Relaxed structures from a DFT study of interstitial H in amorphous In-Ga-Zn oxide (In:Ga:Zn = 3:1:1)

They can include metastable forms and reference structures, such as a clean host or a free molecule. Learned potentials proposed many of the starting structures, and made any amorphous part.

A periodic cell (Ga14HIn42O98Zn14, charge +1), relaxed in r2SCAN:
169
Lattice="12.9138 0 0 0 12.9138 0 0 0 12.9138" pbc="T T T"
In 4.985 7.24 0.001
O 3.668 12.464 0.225
Ga 5.144 0.683 0.432
O 11.328 1.858 0.407
O 4.106 2.382 0.416
O 8.539 9.818 0.353
Ga 9.431 1.501 0.551
O 1.102 5.982 0.592
O 11.627 8.444 0.706
In 2.04 2.437 0.761
Zn 2.351 8.87 0.883
O 6.234 11.595 0.904
O 11.288 4.971 0.987
In 12.892 12.831 1.034
O 8.574 6.132 1.1
O 5.986 5.169 1.183
Ga 2.788 5.757 1.252
O 1.03 10.933 1.259
O 6.187 8.312 1.45
Ga 11.833 3.197 1.634
O 3.627 7.299 1.677
O 11.307 11.286 1.712
O 6.118 1.439 1.776
In 12.432 6.706 1.773
Ga 12.549 9.757 1.77
O 3.711 10.071 1.834
In 5.174 3.425 2.036
O 1.788 0.691 2.082
O 0.679 3.288 2.058
O 1.025 8.363 2.142
In 7.319 10.123 2.093
O 3.151 4.259 2.208
O 9.055 1.312 2.344
In 2.788 11.829 2.299
Ga 7.42 0.472 2.633
In 7.048 6.614 2.575
In 9.733 5.09 2.737
O 12.06 0.731 2.857
O 8.288 11.76 2.932
In 4.605 8.612 3.067
O 10.867 3.415 3.167
In 10.277 12.537 3.193
O 8.285 8.525 3.278
O 10.973 6.649 3.527
O 12.027 9.264 3.496
O 7.907 5.051 3.647
O 0.759 6.109 3.647
In 1.845 4.129 3.871
Ga 1.387 7.877 3.901
O 5.948 10.068 3.856
In 0.847 0.767 4.014
O 5.287 3.256 4.036
O 5.814 7.209 4.123
In 10.163 8.667 4.14
O 3.876 12.498 4.117
O 1.127 11.546 4.297
O 6.787 0.677 4.396
O 3.136 7.905 4.391
Zn 4.338 1.639 4.596
O 2.366 2.127 4.551
O 10.653 10.966 4.656
Zn 6.753 4.181 4.933
Ga 12.605 10.407 4.94
O 10.131 0.823 5.031
In 5.838 11.843 5.001
In 11.308 2.59 5.09
O 0.198 3.826 5.243
In 12.137 5.74 5.192
In 7.225 8.879 5.246
Zn 8.331 1.334 5.304
O 0.657 8.764 5.363
In 4.326 6.582 5.535
O 10.467 4.527 5.63
O 2.931 4.825 5.626
In 2.662 11.561 5.765
O 12.821 1.215 5.928
O 9.185 8.354 5.959
O 8.008 3.12 6.122
O 7.226 10.826 6.204
Zn 1.339 2.513 6.279
O 5.7 5.182 6.321
In 10.29 11.969 6.415
O 4.972 1.802 6.46
O 5.816 8.096 6.649
O 2.842 9.722 6.627
O 12.384 11.043 6.699
O 4.59 11.727 6.726
O 0.348 6.54 6.782
Ga 1.683 8.301 6.87
Ga 9.311 4.262 7.022
In 4.277 3.774 7.091
O 8.434 0.538 7.241
O 3.068 7.057 7.229
Zn 1.798 5.271 7.258
O 2.067 12.662 7.415
In 6.847 2.004 7.549
Zn 6.71 6.531 7.497
In 4.687 9.67 7.49
O 2.63 2.444 7.615
In 0.105 0.103 7.942
O 10.445 2.98 7.916
O 8.188 5.361 7.923
Zn 9.459 8.839 7.853
O 10.932 0.207 8.006
In 3.903 0.597 7.981
O 9.538 10.77 7.966
In 7.496 11.72 8.135
Zn 12.332 9.848 8.258
O 0.956 8.656 8.545
Ga 9.636 1.417 8.637
O 10.878 5.535 8.619
O 5.918 0.377 8.688
O 5.65 3.293 8.69
O 3.217 4.808 8.674
O 0.508 4.498 8.813
In 12.598 6.788 8.801
O 11.154 8.378 8.928
O 6.158 10.284 8.871
Ga 11.685 3.887 9.04
Ga 3.737 6.634 8.981
O 8.053 7.978 8.976
O 5.602 6.407 9.235
O 4.172 8.634 9.307
O 0.252 1.728 9.413
O 8.083 2.236 9.379
O 12.487 11.447 9.435
In 2.006 2.982 9.533
In 9.216 6.359 9.567
Zn 6.529 4.71 9.695
H 5.838 10.632 9.743
In 10.339 11.729 9.786
O 3.553 1.391 10.083
O 2.311 6.962 10.132
In 6.277 8.371 10.055
O 8.275 11.912 10.077
In 5.829 1.82 10.292
O 10.292 1 10.405
In 2.369 9.087 10.355
O 8.26 4.863 10.71
Zn 9.181 2.999 10.823
O 11.197 3.607 10.842
O 2.219 11.31 10.777
O 12.518 6.407 10.972
O 10.455 10.087 11.134
Ga 0.398 11.156 11.085
In 12.126 1.512 11.257
Zn 2.696 0.185 11.392
O 5.892 3.69 11.398
In 11.607 8.359 11.371
O 0.533 9.338 11.429
O 6.039 10.133 11.371
In 1.525 5.687 11.478
O 9.967 6.97 11.524
O 2.106 3.665 11.554
O 6.076 0.501 11.8
O 6.754 7.171 11.793
Zn 4.083 3.87 11.888
Zn 11.118 5.275 11.94
In 7.379 11.748 11.915
O 12.111 12.209 12.05
O 3.528 8.832 12.242
O 1.091 1.114 12.336
O 3.63 5.681 12.455
In 7.434 4.69 12.637
O 8.68 2.981 12.722
In 8.528 7.841 12.772
In 4.622 10.574 12.819
In 10.263 11.039 12.912
O 9.042 12.716 12.86

A periodic cell (Ga14HIn42O98Zn14, charge +1), relaxed in HSE06:
169
Lattice="12.9138 0 0 0 12.9138 0 0 0 12.9138" pbc="T T T"
In 10.243 11.016 0.007
O 3.686 12.465 0.229
Ga 5.125 0.717 0.425
O 11.322 1.874 0.389
O 4.076 2.394 0.447
O 8.583 9.742 0.379
Ga 9.441 1.48 0.538
O 1.12 5.984 0.588
O 11.666 8.416 0.709
In 2.02 2.408 0.768
Zn 2.348 8.932 0.914
O 6.287 11.57 0.897
O 11.302 4.986 0.982
In 12.909 12.787 1.034
O 8.556 6.102 1.09
O 6.009 5.104 1.213
Ga 2.802 5.775 1.26
O 1.046 10.9 1.291
O 6.194 8.285 1.458
Ga 11.835 3.21 1.609
O 3.622 7.332 1.664
O 11.312 11.258 1.698
O 6.099 1.416 1.787
In 12.457 6.694 1.776
Ga 12.543 9.733 1.79
O 3.744 10.091 1.853
O 0.682 3.286 2.038
O 1.783 0.663 2.083
In 5.152 3.409 2.061
In 7.347 10.09 2.086
O 3.16 4.301 2.246
O 1.025 8.353 2.167
O 9.047 1.275 2.32
In 2.804 11.828 2.316
Ga 7.417 0.432 2.614
In 7.035 6.587 2.57
In 9.737 5.096 2.729
O 12.066 0.696 2.834
O 8.314 11.732 2.902
O 10.857 3.412 3.136
In 4.619 8.603 3.067
In 10.281 12.524 3.187
O 8.287 8.505 3.295
O 10.979 6.627 3.535
O 12.009 9.252 3.518
O 7.93 5.067 3.659
O 0.757 6.104 3.653
O 5.965 10.054 3.848
In 1.849 4.127 3.875
Ga 1.395 7.863 3.914
In 0.837 0.751 4.008
O 5.3 3.225 4.04
O 5.801 7.184 4.109
In 10.161 8.634 4.144
O 3.869 12.481 4.127
O 1.131 11.548 4.313
O 6.803 0.617 4.384
O 3.147 7.894 4.382
O 2.354 2.115 4.529
Zn 4.324 1.636 4.622
O 10.684 10.993 4.658
Zn 6.752 4.178 4.927
Ga 12.61 10.405 4.942
O 10.125 0.831 5.014
In 11.311 2.58 5.046
In 5.82 11.82 4.997
O 0.195 3.812 5.205
In 12.139 5.712 5.188
In 7.227 8.874 5.243
Zn 8.319 1.314 5.315
O 0.682 8.766 5.369
In 4.318 6.575 5.527
O 10.484 4.489 5.641
O 2.923 4.821 5.63
In 2.657 11.568 5.778
O 12.813 1.216 5.901
O 9.183 8.382 5.954
O 7.991 3.11 6.129
O 7.152 10.791 6.235
Zn 1.341 2.496 6.26
O 5.677 5.175 6.312
In 10.342 11.988 6.41
O 4.966 1.824 6.481
O 5.817 8.093 6.633
O 2.879 9.734 6.62
O 12.404 11.043 6.698
O 4.578 11.752 6.725
O 0.31 6.52 6.782
Ga 1.714 8.33 6.872
Ga 9.295 4.246 7.009
In 4.264 3.786 7.111
O 8.421 0.549 7.25
O 3.062 7.06 7.218
Zn 1.786 5.285 7.261
O 2.063 12.693 7.398
Zn 6.687 6.505 7.485
In 4.727 9.693 7.472
In 6.844 2.017 7.572
O 2.617 2.465 7.619
O 8.206 5.385 7.898
Zn 9.457 8.862 7.858
O 9.54 10.805 7.942
In 0.113 0.11 7.959
O 10.948 0.239 7.978
In 3.899 0.615 7.976
O 10.418 3.009 7.959
In 7.501 11.73 8.127
Zn 12.358 9.856 8.259
O 0.972 8.641 8.54
Ga 9.638 1.419 8.64
O 5.909 0.396 8.69
O 5.647 3.305 8.7
O 3.205 4.833 8.67
O 10.861 5.577 8.661
O 0.484 4.465 8.801
In 12.563 6.823 8.779
O 11.159 8.413 8.907
O 6.157 10.314 8.875
Ga 3.736 6.657 8.971
O 8.066 8.003 9.01
Ga 11.652 3.933 9.053
O 5.598 6.428 9.224
O 4.179 8.663 9.285
O 8.085 2.229 9.385
O 12.468 11.46 9.426
O 0.302 1.66 9.462
In 1.982 2.985 9.53
In 9.175 6.357 9.575
Zn 6.474 4.728 9.743
H 5.849 10.647 9.755
In 10.332 11.723 9.777
In 6.274 8.403 10.038
O 3.551 1.393 10.074
O 8.277 11.896 10.066
O 2.38 6.993 10.187
In 5.79 1.822 10.286
O 10.312 0.967 10.386
In 2.391 9.108 10.364
O 8.217 4.887 10.739
Zn 9.165 3.021 10.812
O 11.178 3.607 10.841
O 2.194 11.312 10.753
O 12.539 6.423 10.948
O 10.501 10.105 11.142
Ga 0.377 11.149 11.068
In 12.122 1.487 11.26
Zn 2.679 0.177 11.374
O 5.87 3.67 11.412
In 11.613 8.359 11.386
O 0.533 9.337 11.397
O 6.03 10.183 11.352
O 2.104 3.694 11.529
In 1.539 5.71 11.478
O 9.972 6.977 11.514
O 6.072 0.533 11.808
O 6.71 7.235 11.78
Zn 4.065 3.883 11.911
Zn 11.134 5.289 11.927
In 7.367 11.79 11.891
O 12.131 12.208 12.063
O 1.092 1.11 12.346
O 3.535 8.886 12.257
O 3.654 5.696 12.48
O 8.668 2.946 12.708
In 7.42 4.622 12.667
In 8.505 7.793 12.755
In 4.657 10.595 12.841
O 9.051 12.698 12.832
In 4.956 7.297 12.898

A periodic cell (Ga14In42O98Zn14), relaxed in r2SCAN:
168
Lattice="12.9138 0 0 0 12.9138 0 0 0 12.9138" pbc="T T T"
In 10.267 11.026 0.027
O 3.688 12.46 0.232
Ga 5.141 0.711 0.432
O 11.345 1.85 0.411
O 4.098 2.393 0.422
Ga 9.447 1.491 0.547
O 8.624 9.763 0.47
O 1.12 5.973 0.608
O 11.657 8.447 0.715
In 2.035 2.449 0.752
Zn 2.365 8.912 0.897
O 11.301 4.969 0.996
O 6.28 11.653 0.974
In 12.897 12.833 1.044
O 8.58 6.123 1.102
O 5.996 5.151 1.171
Ga 2.819 5.78 1.249
O 1.054 10.931 1.266
O 6.22 8.312 1.45
Ga 11.838 3.192 1.639
O 3.635 7.338 1.641
O 6.15 1.481 1.739
O 11.335 11.297 1.728
In 12.451 6.709 1.777
Ga 12.567 9.758 1.784
O 3.751 10.082 1.858
In 5.182 3.436 2.046
O 1.79 0.694 2.079
O 0.685 3.29 2.063
In 7.337 10.1 2.129
O 3.16 4.282 2.211
O 1.041 8.369 2.153
O 9.058 1.281 2.331
In 2.811 11.841 2.294
Ga 7.413 0.43 2.574
In 7.051 6.592 2.572
In 9.742 5.091 2.734
O 12.068 0.741 2.878
O 8.304 11.743 2.958
In 4.614 8.589 3.087
O 10.856 3.402 3.161
In 10.285 12.536 3.214
O 8.276 8.505 3.364
O 10.985 6.643 3.536
O 12.046 9.274 3.515
O 7.925 5.038 3.656
O 0.76 6.119 3.663
In 1.857 4.136 3.874
Ga 1.375 7.895 3.92
O 5.961 10.032 3.907
In 0.865 0.763 4.024
O 5.279 3.267 4.044
O 5.693 7.048 4.013
O 3.896 12.502 4.102
In 10.19 8.651 4.156
O 6.763 0.701 4.333
O 1.137 11.548 4.317
O 3.119 7.924 4.41
Zn 4.359 1.635 4.597
O 2.379 2.129 4.551
O 10.66 10.969 4.677
Zn 6.742 4.203 4.941
O 10.1 0.822 5.037
Ga 12.599 10.43 4.973
In 5.89 11.851 4.988
In 11.305 2.57 5.079
O 0.199 3.815 5.227
In 12.146 5.729 5.212
Zn 8.294 1.328 5.279
In 7.325 8.986 5.332
O 0.656 8.777 5.392
In 4.329 6.571 5.532
O 10.477 4.509 5.633
O 2.925 4.822 5.639
In 2.713 11.554 5.752
O 12.827 1.222 5.926
O 9.267 8.373 6.009
O 7.999 3.108 6.113
O 7.482 10.997 6.086
Zn 1.345 2.519 6.281
O 5.705 5.177 6.343
In 10.111 11.925 6.423
O 4.975 1.805 6.462
O 5.842 8.077 6.541
O 2.881 9.728 6.639
O 12.375 11.049 6.725
O 4.651 11.725 6.698
O 0.355 6.531 6.8
Ga 1.71 8.319 6.878
Ga 9.3 4.241 7.009
In 4.283 3.78 7.107
O 3.082 7.062 7.236
O 8.401 0.519 7.251
Zn 1.815 5.28 7.28
O 2.073 12.663 7.385
Zn 6.73 6.564 7.507
In 4.711 9.643 7.525
In 6.846 2.001 7.555
O 2.636 2.45 7.618
In 0.074 0.067 7.893
O 10.435 2.978 7.929
O 8.195 5.346 7.913
Zn 9.48 8.819 7.93
O 10.895 0.181 7.971
In 3.9 0.592 7.976
O 9.533 10.736 8.034
In 7.412 11.688 8.196
Zn 12.327 9.851 8.269
O 0.969 8.678 8.541
Ga 9.623 1.396 8.625
O 10.908 5.545 8.632
O 5.894 0.388 8.697
O 5.658 3.299 8.697
O 3.226 4.817 8.694
O 6.289 10.094 8.688
O 0.514 4.475 8.822
In 12.639 6.792 8.831
Ga 11.683 3.887 9.042
Ga 3.748 6.655 9.002
O 8.094 7.921 8.994
O 11.195 8.377 8.993
O 5.615 6.444 9.223
O 4.146 8.625 9.342
O 0.263 1.69 9.399
O 8.079 2.219 9.381
O 12.469 11.457 9.444
In 2.001 2.966 9.539
In 9.226 6.313 9.582
Zn 6.506 4.746 9.698
In 10.327 11.731 9.795
In 6.312 8.518 10.039
O 3.547 1.397 10.089
O 2.268 6.96 10.114
O 8.275 11.985 10.084
In 5.827 1.828 10.292
O 10.303 1.011 10.398
In 2.362 9.102 10.362
O 8.259 4.828 10.708
Zn 9.189 2.972 10.82
O 11.209 3.603 10.848
O 2.2 11.324 10.769
O 12.521 6.401 10.999
Ga 0.387 11.163 11.085
In 12.139 1.502 11.246
O 10.424 10.09 11.153
Zn 2.703 0.178 11.39
O 5.888 3.691 11.397
In 11.589 8.361 11.367
O 0.519 9.345 11.425
In 1.531 5.689 11.491
O 9.963 6.957 11.544
O 2.107 3.666 11.566
O 6.187 10.037 11.564
O 6.058 0.499 11.797
O 6.751 7.153 11.757
Zn 4.086 3.886 11.893
Zn 11.121 5.273 11.95
In 7.375 11.766 11.903
O 12.109 12.209 12.065
O 3.531 8.881 12.244
O 1.097 1.111 12.336
O 3.643 5.706 12.442
In 7.44 4.68 12.633
O 8.694 2.97 12.722
In 8.489 7.837 12.757
In 4.996 7.292 12.877
In 4.684 10.581 12.86
O 9.049 12.705 12.856

A periodic cell (Ga14HIn42O98Zn14, charge -1), relaxed in r2SCAN:
169
Lattice="12.9138 0 0 0 12.9138 0 0 0 12.9138" pbc="T T T"
In 5.015 7.356 -0.001
In 4.784 10.691 0.048
O 3.825 12.543 0.052
O 11.289 1.824 0.315
Ga 5.204 0.815 0.396
Ga 9.424 1.452 0.414
O 4.1 2.459 0.406
O 8.726 9.72 0.445
O 1.135 5.921 0.596
In 2.047 2.399 0.736
O 11.694 8.374 0.682
Zn 2.387 9.069 0.948
In 0.157 12.662 0.964
O 11.313 4.858 1.055
O 8.572 6.064 1.093
O 6.449 11.836 1.094
O 5.982 5.204 1.16
Ga 2.829 5.846 1.263
O 1.144 10.764 1.257
O 6.241 8.365 1.482
O 6.21 1.594 1.695
In 12.457 6.616 1.749
O 3.678 7.381 1.685
O 11.424 11.274 1.681
Ga 11.847 2.78 1.84
Ga 12.588 9.657 1.76
O 3.851 10.177 1.893
O 1.876 0.57 2.007
O 0.712 3.164 2.112
In 5.203 3.477 2.071
In 7.458 10.086 2.104
O 9.03 1.173 2.171
O 3.182 4.335 2.212
O 1.081 8.293 2.162
Ga 7.377 0.267 2.421
O 12.093 0.852 2.65
In 7.093 6.598 2.575
In 9.8 4.99 2.688
In 2.807 11.738 2.718
O 8.451 11.666 2.968
In 4.659 8.649 3.124
In 10.345 12.572 3.155
O 10.859 3.302 3.28
O 8.338 8.456 3.286
O 11.012 6.598 3.485
O 12.043 9.236 3.505
O 7.966 5.011 3.6
O 0.811 6.081 3.644
In 0.861 0.914 3.897
In 1.899 4.16 3.884
Ga 1.46 7.843 3.92
O 6.067 10.066 3.906
O 4.146 12.769 3.974
O 5.35 3.375 4.074
O 5.874 7.2 4.119
In 10.208 8.56 4.136
O 1.04 11.694 4.119
O 6.849 0.617 4.223
O 3.209 7.845 4.411
Zn 4.472 1.696 4.517
O 2.425 2.175 4.502
H 3.238 10.427 4.54
O 10.746 11.002 4.7
Ga 12.602 10.485 4.848
O 10.057 0.822 4.957
Zn 6.858 4.259 4.989
In 5.833 11.869 4.959
Zn 8.277 1.469 5.103
In 12.165 5.683 5.139
In 11.242 2.587 5.317
O 0.231 3.801 5.251
O 0.82 8.835 5.34
In 7.272 8.877 5.261
O 10.456 4.607 5.628
O 2.991 4.85 5.647
In 4.394 6.598 5.582
O 12.851 1.23 5.836
O 9.194 8.282 5.945
In 2.373 11.244 5.928
O 8.104 3.142 6.111
O 7.616 10.97 6.122
Zn 1.41 2.479 6.237
In 9.697 11.825 6.284
O 5.081 1.858 6.427
O 5.775 5.224 6.373
O 5.789 8.124 6.599
O 0.068 11.065 6.568
O 0.335 6.498 6.726
O 4.693 11.657 6.725
Ga 1.565 8.262 6.989
In 4.341 3.814 7.088
O 8.33 0.466 7.208
Ga 9.502 4.328 7.176
Zn 1.84 5.288 7.244
O 2.087 12.808 7.247
O 3.05 7.088 7.273
O 2.627 9.772 7.347
In 6.949 2.108 7.567
O 2.695 2.494 7.585
O 10.679 2.757 7.603
Zn 6.775 6.63 7.599
In 4.631 9.604 7.599
In 0.035 0.055 7.713
O 10.85 12.907 7.711
In 3.929 0.611 7.8
O 10.278 10.371 7.83
Zn 9.416 8.683 7.886
O 8.205 5.343 7.957
Zn 12.242 9.936 8.015
In 7.109 11.81 8.12
Ga 9.744 1.302 8.461
O 10.803 5.131 8.548
O 0.501 8.503 8.49
O 5.855 0.508 8.72
O 5.7 3.328 8.714
O 3.258 4.82 8.703
In 12.462 6.566 8.748
O 6.213 10.141 8.739
O 0.549 4.519 8.76
O 7.982 7.887 8.934
Ga 11.856 3.554 8.968
Ga 3.75 6.658 9.036
O 8.374 2.363 9.15
O 5.6 6.437 9.25
O 10.817 7.828 9.154
O 0.13 1.876 9.266
O 12.542 11.489 9.314
In 2.038 3.021 9.5
O 4.208 8.59 9.471
In 9.293 6.336 9.6
In 10.387 11.609 9.63
Zn 6.528 4.793 9.705
O 8.324 11.795 9.82
O 3.467 1.389 10.034
O 2.253 7.017 10.108
In 6.327 8.575 10.095
O 10.422 0.808 10.192
In 5.556 1.91 10.303
In 2.448 9.117 10.469
Zn 9.203 3.093 10.707
O 8.232 4.891 10.728
O 2.196 11.287 10.735
O 11.223 3.477 10.788
O 12.489 6.248 10.97
Ga 0.373 11.086 10.953
O 10.54 10.045 11.073
In 12.117 1.429 11.228
In 11.603 8.231 11.303
Zn 2.727 0.125 11.365
O 5.852 3.741 11.397
O 0.516 9.286 11.357
O 2.129 3.693 11.529
In 1.529 5.713 11.47
O 9.995 6.835 11.64
O 6.242 10.188 11.609
In 7.442 11.882 11.699
O 6.208 0.658 11.766
O 6.761 7.272 11.777
Zn 4.074 3.993 11.949
Zn 11.161 5.11 12.013
O 12.181 12.144 12.017
O 1.108 1.097 12.276
O 3.605 8.976 12.319
O 3.633 5.804 12.44
O 8.669 2.927 12.587
O 9.132 12.661 12.64
In 7.44 4.642 12.653
In 8.56 7.784 12.784
In 10.346 10.983 12.872

A periodic cell (Ga14HIn42O98Zn14, charge -1), relaxed in HSE06:
169
Lattice="12.9138 0 0 0 12.9138 0 0 0 12.9138" pbc="T T T"
In 4.998 7.391 0.006
O 3.855 12.544 0.038
In 4.841 10.713 0.113
O 11.27 1.789 0.314
Ga 5.212 0.821 0.407
Ga 9.404 1.412 0.383
O 4.071 2.456 0.433
O 8.768 9.647 0.502
O 1.153 5.947 0.583
In 2.032 2.352 0.739
O 11.717 8.374 0.663
O 11.29 4.971 1.026
Zn 2.389 9.09 0.997
In 0.16 12.612 0.952
O 8.535 6.051 1.066
O 5.995 5.158 1.179
O 6.41 11.835 1.205
Ga 2.834 5.855 1.268
O 1.121 10.738 1.272
O 6.228 8.368 1.495
O 6.214 1.607 1.694
In 12.47 6.624 1.726
O 3.655 7.408 1.684
O 11.403 11.276 1.653
Ga 12.555 9.648 1.77
Ga 11.859 2.637 1.884
O 3.846 10.19 1.94
O 1.856 0.532 2.01
O 9.026 1.116 2.133
O 0.703 3.143 2.073
In 5.187 3.467 2.084
In 7.479 10.068 2.113
O 3.188 4.364 2.238
O 1.05 8.294 2.195
Ga 7.363 0.238 2.425
In 9.822 4.979 2.63
In 7.092 6.576 2.574
O 12.106 0.815 2.659
In 2.817 11.746 2.755
O 8.46 11.639 2.977
In 4.674 8.631 3.128
O 10.866 3.296 3.249
In 10.33 12.562 3.164
O 8.319 8.426 3.307
O 11.031 6.558 3.49
O 11.97 9.25 3.516
O 8.019 5.03 3.597
O 0.827 6.067 3.646
In 0.866 0.885 3.91
In 1.906 4.152 3.881
Ga 1.467 7.825 3.931
O 6.071 10.041 3.926
O 4.155 12.78 3.977
O 5.372 3.366 4.071
O 5.842 7.148 4.09
In 10.194 8.441 4.123
O 1.046 11.677 4.113
O 6.853 0.587 4.223
O 3.215 7.866 4.422
Zn 4.485 1.703 4.543
O 2.417 2.162 4.479
H 3.293 10.494 4.662
O 10.794 11.107 4.718
Ga 12.581 10.489 4.84
O 10.049 0.863 4.934
In 5.82 11.852 4.93
Zn 6.875 4.274 4.979
In 12.182 5.642 5.122
Zn 8.255 1.45 5.151
O 0.234 3.769 5.21
In 11.239 2.576 5.31
O 0.823 8.837 5.334
In 7.295 8.899 5.273
O 10.488 4.575 5.649
O 2.993 4.842 5.646
In 4.392 6.596 5.574
O 12.861 1.222 5.839
O 9.204 8.278 5.937
In 2.287 11.219 5.971
O 8.09 3.155 6.13
O 7.66 10.963 6.1
Zn 1.425 2.476 6.221
In 9.693 11.824 6.29
O 5.763 5.231 6.371
O 5.081 1.888 6.454
O 5.801 8.138 6.576
O 0.1 11.068 6.56
O 0.321 6.466 6.705
O 4.864 11.692 6.795
Ga 1.579 8.263 6.983
In 4.341 3.834 7.108
O 8.304 0.492 7.171
Ga 9.507 4.317 7.182
Zn 1.842 5.297 7.242
O 3.055 7.092 7.269
O 2.108 12.802 7.267
O 2.658 9.762 7.362
In 6.951 2.143 7.6
O 2.693 2.505 7.59
O 10.68 2.748 7.621
Zn 6.769 6.626 7.603
In 4.657 9.608 7.6
In 0.031 0.065 7.717
O 10.843 12.907 7.693
In 3.94 0.631 7.797
O 10.303 10.363 7.812
Zn 9.421 8.682 7.887
O 8.225 5.359 7.95
Zn 12.256 9.934 8.005
In 7.027 11.838 8.023
O 0.477 8.466 8.441
Ga 9.738 1.289 8.463
O 10.791 5.119 8.568
O 5.848 0.549 8.747
O 5.696 3.351 8.733
O 0.534 4.508 8.749
O 3.245 4.839 8.699
In 12.433 6.552 8.716
O 6.239 10.148 8.735
O 7.98 7.894 8.945
Ga 11.849 3.544 8.977
Ga 3.75 6.677 9.037
O 10.809 7.813 9.146
O 8.388 2.361 9.155
O 5.59 6.451 9.242
O 0.131 1.867 9.277
O 12.541 11.495 9.292
In 2.023 3.031 9.494
O 4.225 8.62 9.479
In 9.277 6.338 9.595
In 10.387 11.596 9.6
O 8.327 11.852 9.682
Zn 6.491 4.819 9.753
O 3.451 1.404 10.038
In 6.335 8.614 10.096
O 10.441 0.776 10.179
O 2.307 7.051 10.159
In 5.512 1.935 10.311
In 2.495 9.141 10.522
Zn 9.2 3.128 10.7
O 2.184 11.284 10.729
O 11.221 3.466 10.793
O 8.206 4.915 10.758
O 12.501 6.264 10.942
Ga 0.363 11.08 10.929
O 10.53 10.06 11.063
In 12.109 1.413 11.23
In 11.6 8.239 11.28
O 0.512 9.281 11.297
Zn 2.734 0.111 11.363
O 5.828 3.737 11.416
O 2.126 3.722 11.503
In 1.53 5.732 11.465
In 7.431 11.959 11.517
O 9.991 6.86 11.611
O 6.266 10.269 11.615
O 6.204 0.694 11.766
O 6.725 7.351 11.775
Zn 4.052 4.001 11.986
Zn 11.174 5.136 11.993
O 12.187 12.131 12.009
O 1.098 1.084 12.279
O 3.636 9.03 12.359
O 3.655 5.82 12.464
O 8.662 2.899 12.575
O 9.082 12.629 12.585
In 7.43 4.586 12.678
In 8.547 7.755 12.763
In 10.302 10.97 12.867
